Relaxed structures from a DFT study of MoCl5 adsorbed on TiN(111), with a full layer of O in the places of the next N, and H on one O in three

They can include metastable forms and reference structures, such as a clean host or a free molecule. Learned potentials proposed many of the starting structures, and made any amorphous part.

A slab (Cl5H4MoN36O24Ti48, net moment 2 μB), relaxed in r2SCAN+rVV10 with the first 48 atoms held:
118
Lattice="10.3475 0 0 -5.1737 8.9612 0 0 0 31" pbc="T T F"
O 1.725 0 5
O 6.898 0 5
O -0.862 1.494 5
O 4.311 1.494 5
O 1.725 2.987 5
O 6.898 2.987 5
O -0.862 4.481 5
O 4.311 4.481 5
O -3.449 5.974 5
O 1.725 5.974 5
O -0.862 7.468 5
O 4.311 7.468 5
Ti 3.449 0 5.95
Ti 8.623 0 5.95
Ti 0.862 1.494 5.95
Ti 6.036 1.494 5.95
Ti -1.725 2.987 5.95
Ti 3.449 2.987 5.95
Ti 0.862 4.481 5.95
Ti 6.036 4.481 5.95
Ti -1.725 5.974 5.95
Ti 3.449 5.974 5.95
Ti -4.311 7.468 5.95
Ti 0.862 7.468 5.95
N 0 0 7.17
N 5.174 0 7.17
N 2.587 1.494 7.17
N 7.761 1.494 7.17
N 0 2.987 7.17
N 5.174 2.987 7.17
N -2.587 4.481 7.17
N 2.587 4.481 7.17
N 0 5.974 7.17
N 5.174 5.974 7.17
N -2.587 7.468 7.17
N 2.587 7.468 7.17
Ti 1.725 0 8.389
Ti 6.898 0 8.389
Ti -0.862 1.494 8.389
Ti 4.311 1.494 8.389
Ti 1.725 2.987 8.389
Ti 6.898 2.987 8.389
Ti -0.862 4.481 8.389
Ti 4.311 4.481 8.389
Ti -3.449 5.974 8.389
Ti 1.725 5.974 8.389
Ti -0.862 7.468 8.389
Ti 4.311 7.468 8.389
N 0.871 1.476 9.601
N 6.044 1.521 9.602
N -1.717 2.993 9.617
N 3.458 2.99 9.62
N 0.857 4.476 9.615
N 6.042 4.488 9.617
N -1.73 5.977 9.608
N 3.428 5.98 9.605
N -4.307 7.465 9.613
N 0.854 7.465 9.615
N -1.726 8.952 9.607
N 3.444 8.96 9.621
Ti 5.192 0.052 10.778
Ti 2.598 1.479 10.827
Ti 7.762 1.521 10.844
Ti 0.034 2.934 10.813
Ti 2.57 4.488 10.843
Ti 5.119 5.977 10.798
Ti 2.551 7.465 10.848
Ti 5.178 8.942 10.837
Ti 5.206 3.022 10.856
Ti -2.55 4.516 10.881
Ti -0.05 5.959 10.857
Ti -2.567 7.432 10.887
N -0.831 4.417 12.007
N 6.841 5.98 12.011
N -0.839 7.53 11.988
N -0.853 1.501 12.074
N 4.321 1.498 12.063
N 1.708 2.981 12.067
N 6.891 2.997 12.074
N 4.318 4.475 12.079
N 1.724 5.983 12.062
N 4.305 7.461 12.078
N -3.442 8.947 12.059
N 1.732 8.956 12.065
Ti 8.568 3.051 13.232
Ti 0.825 4.569 13.218
Ti 6.117 4.569 13.223
Ti 0.746 7.445 13.196
Ti 8.68 0.065 13.291
Ti 0.915 1.424 13.27
Ti 6.067 1.406 13.272
Ti 3.36 2.99 13.264
Ti 3.516 5.918 13.298
Ti -4.261 7.44 13.276
Ti -1.717 8.913 13.273
O 2.606 1.481 14.23
O 7.759 1.493 14.228
O 2.567 4.478 14.222
O -0.08 5.984 14.235
O 5.177 8.94 14.237
O -0.007 8.951 14.231
O 5.189 5.977 14.258
O -2.537 7.427 14.296
O 0.006 2.985 14.359
O 5.174 2.982 14.369
O -2.575 4.496 14.38
O 2.557 7.462 14.359
Ti -1.738 5.975 15.191
H 5.167 2.962 15.335
H 0.012 3.108 15.326
H 2.416 7.459 15.336
H -0.653 7.238 16.023
Cl -0.447 4.712 16.881
Cl -2.965 6.63 17.139
Cl 1.775 7.434 17.425
Cl 4.291 0.447 17.844
Mo -0.522 7.175 17.757
Cl -0.876 6.207 19.781

A slab (Cl5H4MoN36O24Ti48, net moment 1.9 μB), relaxed in r2SCAN+rVV10 with the first 48 atoms held:
118
Lattice="10.3475 0 0 -5.1737 8.9612 0 0 0 31" pbc="T T F"
O 1.725 0 5
O 6.898 0 5
O -0.862 1.494 5
O 4.311 1.494 5
O 1.725 2.987 5
O 6.898 2.987 5
O -0.862 4.481 5
O 4.311 4.481 5
O -3.449 5.974 5
O 1.725 5.974 5
O -0.862 7.468 5
O 4.311 7.468 5
Ti 3.449 0 5.95
Ti 8.623 0 5.95
Ti 0.862 1.494 5.95
Ti 6.036 1.494 5.95
Ti -1.725 2.987 5.95
Ti 3.449 2.987 5.95
Ti 0.862 4.481 5.95
Ti 6.036 4.481 5.95
Ti -1.725 5.974 5.95
Ti 3.449 5.974 5.95
Ti -4.311 7.468 5.95
Ti 0.862 7.468 5.95
N 0 0 7.17
N 5.174 0 7.17
N 2.587 1.494 7.17
N 7.761 1.494 7.17
N 0 2.987 7.17
N 5.174 2.987 7.17
N -2.587 4.481 7.17
N 2.587 4.481 7.17
N 0 5.974 7.17
N 5.174 5.974 7.17
N -2.587 7.468 7.17
N 2.587 7.468 7.17
Ti 1.725 0 8.389
Ti 6.898 0 8.389
Ti -0.862 1.494 8.389
Ti 4.311 1.494 8.389
Ti 1.725 2.987 8.389
Ti 6.898 2.987 8.389
Ti -0.862 4.481 8.389
Ti 4.311 4.481 8.389
Ti -3.449 5.974 8.389
Ti 1.725 5.974 8.389
Ti -0.862 7.468 8.389
Ti 4.311 7.468 8.389
N 0.861 1.498 9.615
N 6.034 1.498 9.614
N -1.72 2.987 9.614
N 3.453 2.988 9.616
N 0.861 4.477 9.613
N 6.033 4.477 9.613
N -1.726 5.978 9.615
N 3.447 5.977 9.616
N -4.309 7.467 9.614
N 0.867 7.467 9.614
N -1.727 8.958 9.612
N 3.446 8.957 9.611
Ti 5.172 -0.001 10.832
Ti 10.346 -0.001 10.831
Ti 2.586 1.492 10.834
Ti 7.761 1.492 10.83
Ti 2.587 4.479 10.84
Ti 7.759 4.478 10.834
Ti 0.002 5.973 10.834
Ti 5.174 5.97 10.834
Ti -2.588 7.471 10.843
Ti 0.001 2.992 10.851
Ti 5.175 2.987 10.851
Ti 2.588 7.47 10.851
N -0.86 1.501 12.063
N 4.313 1.503 12.064
N 1.713 2.989 12.071
N 6.886 2.989 12.065
N -0.853 4.47 12.067
N 4.316 4.474 12.074
N -3.445 5.982 12.064
N 1.728 5.98 12.072
N -0.873 7.468 12.065
N 4.299 7.465 12.065
N -3.441 8.949 12.065
N 1.731 8.951 12.064
Ti 0.899 1.438 13.249
Ti 6.074 1.439 13.246
Ti 3.492 0.068 13.264
Ti 8.654 0.057 13.268
Ti 3.382 2.991 13.267
Ti 8.553 2.987 13.257
Ti 0.896 4.544 13.282
Ti 6.066 4.547 13.275
Ti -1.687 5.91 13.25
Ti 3.478 5.927 13.278
Ti 0.805 7.469 13.268
Ti 5.962 7.473 13.252
O 7.757 4.481 14.23
O -0.006 5.976 14.25
O -0.004 8.951 14.232
O 5.173 8.953 14.231
O 2.585 1.486 14.251
O 7.761 1.49 14.277
O 2.584 4.477 14.256
O 5.176 5.976 14.251
O -0.009 2.986 14.365
O 5.177 2.99 14.365
O -2.589 7.463 14.383
O 2.583 7.48 14.363
H -0.077 2.837 15.339
H 5.244 2.842 15.338
H -2.592 7.442 15.35
H 2.581 7.608 15.377
Cl -0.36 1.44 16.924
Cl 5.532 1.447 16.921
Cl 2.582 8.019 17.235
Cl 7.764 3.814 17.327
Mo 7.76 1.493 17.55
Cl 7.756 1.358 19.756

A slab (H4N36O24Ti48), relaxed in r2SCAN+rVV10 with the first 48 atoms held:
112
Lattice="10.3475 0 0 -5.1737 8.9612 0 0 0 27" pbc="T T F"
O 1.725 0 5
O 6.898 0 5
O -0.862 1.494 5
O 4.311 1.494 5
O 1.725 2.987 5
O 6.898 2.987 5
O -0.862 4.481 5
O 4.311 4.481 5
O -3.449 5.974 5
O 1.725 5.974 5
O -0.862 7.468 5
O 4.311 7.468 5
Ti 3.449 0 5.95
Ti 8.623 0 5.95
Ti 0.862 1.494 5.95
Ti 6.036 1.494 5.95
Ti -1.725 2.987 5.95
Ti 3.449 2.987 5.95
Ti 0.862 4.481 5.95
Ti 6.036 4.481 5.95
Ti -1.725 5.974 5.95
Ti 3.449 5.974 5.95
Ti -4.311 7.468 5.95
Ti 0.862 7.468 5.95
N 0 0 7.17
N 5.174 0 7.17
N 2.587 1.494 7.17
N 7.761 1.494 7.17
N 0 2.987 7.17
N 5.174 2.987 7.17
N -2.587 4.481 7.17
N 2.587 4.481 7.17
N 0 5.974 7.17
N 5.174 5.974 7.17
N -2.587 7.468 7.17
N 2.587 7.468 7.17
Ti 1.725 0 8.389
Ti 6.898 0 8.389
Ti -0.862 1.494 8.389
Ti 4.311 1.494 8.389
Ti 1.725 2.987 8.389
Ti 6.898 2.987 8.389
Ti -0.862 4.481 8.389
Ti 4.311 4.481 8.389
Ti -3.449 5.974 8.389
Ti 1.725 5.974 8.389
Ti -0.862 7.468 8.389
Ti 4.311 7.468 8.389
N 0.872 1.479 9.6
N 6.041 1.515 9.602
N -1.718 2.993 9.619
N 3.457 2.99 9.619
N 0.856 4.479 9.618
N 6.043 4.487 9.617
N -1.727 5.979 9.613
N 3.429 5.981 9.603
N -4.305 7.466 9.613
N 0.852 7.464 9.619
N -1.725 8.953 9.611
N 3.444 8.958 9.619
Ti 5.193 0.044 10.795
Ti 2.595 1.481 10.832
Ti 7.758 1.513 10.841
Ti 0.032 2.941 10.818
Ti 2.574 4.491 10.844
Ti 5.125 5.978 10.798
Ti 5.18 8.948 10.834
Ti 5.202 3.018 10.856
Ti -2.547 4.514 10.881
Ti -0.048 5.958 10.876
Ti -2.567 7.437 10.896
Ti 2.55 7.463 10.851
N -0.833 4.433 12.033
N 6.852 5.982 12.023
N -0.848 7.509 12.024
N -0.851 1.505 12.064
N 4.32 1.495 12.067
N 1.708 2.985 12.066
N 6.89 2.99 12.067
N 4.318 4.473 12.067
N 1.728 5.982 12.067
N 4.306 7.462 12.069
N -3.443 8.951 12.055
N 1.729 8.952 12.066
Ti 8.57 3.026 13.207
Ti 0.857 4.549 13.212
Ti 6.093 4.57 13.199
Ti 0.758 7.465 13.196
Ti 8.676 0.074 13.258
Ti 0.916 1.414 13.26
Ti 6.068 1.402 13.274
Ti 3.364 2.984 13.253
Ti 3.52 5.904 13.275
Ti -4.294 7.452 13.258
Ti -1.713 8.939 13.26
O 2.593 1.494 14.244
O 7.758 1.492 14.241
O 2.584 4.48 14.24
O 5.166 8.955 14.245
O 5.185 5.976 14.263
O -0.008 8.953 14.263
O 0.002 2.979 14.379
O 5.176 2.987 14.362
O 7.747 4.457 14.389
O 0.026 5.975 14.39
O -2.612 7.507 14.4
O 2.583 7.464 14.361
Ti -1.732 5.986 14.88
H 0.014 2.939 15.341
H 5.179 3.009 15.325
H 2.554 7.47 15.324
H -1.701 5.921 16.586

A slab (Cl5H4MoN36O24Ti48, net moment 1.8 μB), relaxed in rev-vdW-DF2 with the first 48 atoms held:
118
Lattice="10.362 0 0 -5.181 8.9737 0 0 0 31.0434" pbc="T T F"
O 1.727 0 5.007
O 6.908 0 5.007
O -0.863 1.496 5.007
O 4.317 1.496 5.007
O 1.727 2.991 5.007
O 6.908 2.991 5.007
O -0.863 4.487 5.007
O 4.317 4.487 5.007
O -3.454 5.982 5.007
O 1.727 5.982 5.007
O -0.863 7.479 5.007
O 4.317 7.479 5.007
Ti 3.454 0 5.958
Ti 8.635 0 5.958
Ti 0.863 1.496 5.958
Ti 6.045 1.496 5.958
Ti -1.727 2.991 5.958
Ti 3.454 2.991 5.958
Ti 0.863 4.487 5.958
Ti 6.045 4.487 5.958
Ti -1.727 5.982 5.958
Ti 3.454 5.982 5.958
Ti -4.317 7.479 5.958
Ti 0.863 7.479 5.958
N 0 0 7.18
N 5.181 0 7.18
N 2.591 1.496 7.18
N 7.772 1.496 7.18
N 0 2.991 7.18
N 5.181 2.991 7.18
N -2.591 4.487 7.18
N 2.591 4.487 7.18
N 0 5.982 7.18
N 5.181 5.982 7.18
N -2.591 7.479 7.18
N 2.591 7.479 7.18
Ti 1.727 0 8.401
Ti 6.908 0 8.401
Ti -0.863 1.496 8.401
Ti 4.317 1.496 8.401
Ti 1.727 2.991 8.401
Ti 6.908 2.991 8.401
Ti -0.863 4.487 8.401
Ti 4.317 4.487 8.401
Ti -3.454 5.982 8.401
Ti 1.727 5.982 8.401
Ti -0.863 7.479 8.401
Ti 4.317 7.479 8.401
N 0.873 1.479 9.614
N 6.053 1.522 9.615
N -1.72 2.997 9.631
N 3.463 2.994 9.633
N 0.858 4.483 9.629
N 6.05 4.493 9.63
N -1.731 5.986 9.621
N 3.433 5.989 9.617
N -4.313 7.476 9.627
N 0.856 7.476 9.628
N -1.728 8.965 9.622
N 3.45 8.972 9.634
Ti 5.202 0.05 10.799
Ti 2.601 1.483 10.844
Ti 0.031 2.942 10.829
Ti 5.129 5.985 10.813
Ti 7.772 1.519 10.86
Ti 5.209 3.022 10.871
Ti -2.555 4.52 10.891
Ti 2.577 4.495 10.857
Ti -0.047 5.969 10.871
Ti -2.571 7.445 10.899
Ti 2.559 7.475 10.865
Ti 5.186 8.958 10.852
N -0.836 4.432 12.028
N 6.857 5.988 12.029
N -0.844 7.532 12.011
N -0.855 1.506 12.089
N 4.326 1.498 12.08
N 1.71 2.987 12.082
N 6.901 3 12.088
N 4.325 4.481 12.092
N 1.727 5.992 12.077
N 4.313 7.472 12.092
N -3.447 8.961 12.072
N 1.734 8.967 12.082
Ti 8.583 3.05 13.245
Ti 0.832 4.569 13.231
Ti 6.12 4.577 13.236
Ti 0.75 7.461 13.212
Ti 8.689 0.068 13.303
Ti 0.914 1.424 13.29
Ti 6.075 1.409 13.29
Ti 3.367 2.993 13.28
Ti 3.518 5.923 13.307
Ti -4.277 7.452 13.285
Ti -1.718 8.933 13.283
O 2.606 1.484 14.262
O 7.77 1.497 14.26
O 2.573 4.486 14.254
O -0.069 5.992 14.288
O 5.196 5.985 14.284
O -2.544 7.438 14.326
O -0.008 8.961 14.264
O 5.184 8.956 14.268
O 0.007 2.99 14.383
O 5.183 2.989 14.395
O -2.58 4.504 14.401
O 2.564 7.469 14.388
Ti -1.736 5.986 15.196
H 5.177 2.979 15.371
H 0.008 3.117 15.36
H 2.442 7.449 15.37
H -0.7 7.263 16.142
Cl -0.534 4.634 16.95
Cl -2.983 6.645 17.183
Cl 1.695 7.237 17.53
Mo -0.582 7.025 17.878
Cl 4.327 0.294 18.121
Cl -1.116 6.091 19.88

A slab (Cl5H4MoN36O24Ti48, net moment 1.9 μB), relaxed in vdW-DF2 with the first 48 atoms held:
118
Lattice="10.6041 0 0 -5.3021 9.1834 0 0 0 31.7688" pbc="T T F"
O 1.768 0 5.124
O 7.069 0 5.124
O -0.883 1.531 5.124
O 4.418 1.531 5.124
O 1.768 3.061 5.124
O 7.069 3.061 5.124
O -0.883 4.592 5.124
O 4.418 4.592 5.124
O -3.535 6.122 5.124
O 1.768 6.122 5.124
O -0.883 7.653 5.124
O 4.418 7.653 5.124
Ti 3.534 0 6.098
Ti 8.837 0 6.098
Ti 0.883 1.531 6.098
Ti 6.186 1.531 6.098
Ti -1.768 3.061 6.098
Ti 3.534 3.061 6.098
Ti 0.883 4.592 6.098
Ti 6.186 4.592 6.098
Ti -1.768 6.122 6.098
Ti 3.534 6.122 6.098
Ti -4.418 7.653 6.098
Ti 0.883 7.653 6.098
N 0 0 7.348
N 5.302 0 7.348
N 2.651 1.531 7.348
N 7.953 1.531 7.348
N 0 3.061 7.348
N 5.302 3.061 7.348
N -2.651 4.592 7.348
N 2.651 4.592 7.348
N 0 6.122 7.348
N 5.302 6.122 7.348
N -2.651 7.653 7.348
N 2.651 7.653 7.348
Ti 1.768 0 8.597
Ti 7.069 0 8.597
Ti -0.883 1.531 8.597
Ti 4.418 1.531 8.597
Ti 1.768 3.061 8.597
Ti 7.069 3.061 8.597
Ti -0.883 4.592 8.597
Ti 4.418 4.592 8.597
Ti -3.535 6.122 8.597
Ti 1.768 6.122 8.597
Ti -0.883 7.653 8.597
Ti 4.418 7.653 8.597
N 0.895 1.511 9.838
N 6.195 1.56 9.84
N -1.774 6.127 9.842
N 3.511 6.13 9.842
N -4.414 7.649 9.848
N -1.768 9.174 9.843
N -1.758 3.067 9.854
N 3.544 3.065 9.86
N 0.877 4.586 9.852
N 6.191 4.601 9.854
N 0.875 7.651 9.85
N 3.529 9.181 9.861
Ti 5.321 0.063 11.041
Ti 2.673 1.511 11.089
Ti 7.958 1.564 11.106
Ti 0.04 2.995 11.086
Ti 5.343 3.109 11.13
Ti 2.626 4.602 11.104
Ti -0.063 6.102 11.128
Ti 5.239 6.13 11.059
Ti 2.598 7.65 11.122
Ti 5.307 9.154 11.099
Ti -2.602 4.636 11.153
Ti -2.627 7.61 11.171
N -0.845 4.517 12.296
N 7.001 6.127 12.298
N -0.853 7.725 12.275
N -0.873 1.534 12.369
N 4.433 1.538 12.355
N 1.754 3.051 12.363
N 7.065 3.074 12.37
N 4.424 4.588 12.376
N 1.76 6.131 12.358
N 4.406 7.643 12.371
N -3.526 9.169 12.354
N 1.773 9.18 12.363
Ti 0.836 4.7 13.548
Ti 6.285 4.689 13.545
Ti 0.748 7.616 13.52
Ti 8.906 0.077 13.618
Ti 0.943 1.448 13.602
Ti 6.213 1.415 13.615
Ti 3.433 3.06 13.594
Ti 8.771 3.141 13.563
Ti 3.627 6.053 13.64
Ti -4.351 7.624 13.613
Ti -1.771 9.119 13.611
O 2.674 1.516 14.567
O 7.95 1.533 14.558
O 2.633 4.594 14.551
O -0.087 6.134 14.596
O 5.319 6.128 14.598
O -2.594 7.601 14.648
O -0.011 9.171 14.572
O 5.308 9.159 14.574
O 0.01 3.055 14.699
O 5.307 3.057 14.706
O -2.629 4.628 14.73
O 2.625 7.644 14.699
Ti -1.779 6.118 15.587
H 5.302 3.053 15.68
H 0.017 3.152 15.674
H 2.519 7.646 15.678
H -0.715 7.416 16.499
Cl -0.489 4.806 17.324
Cl -3.087 6.773 17.549
Cl 1.78 7.613 17.954
Mo -0.552 7.365 18.254
Cl 4.356 0.457 18.373
Cl -0.992 6.391 20.305
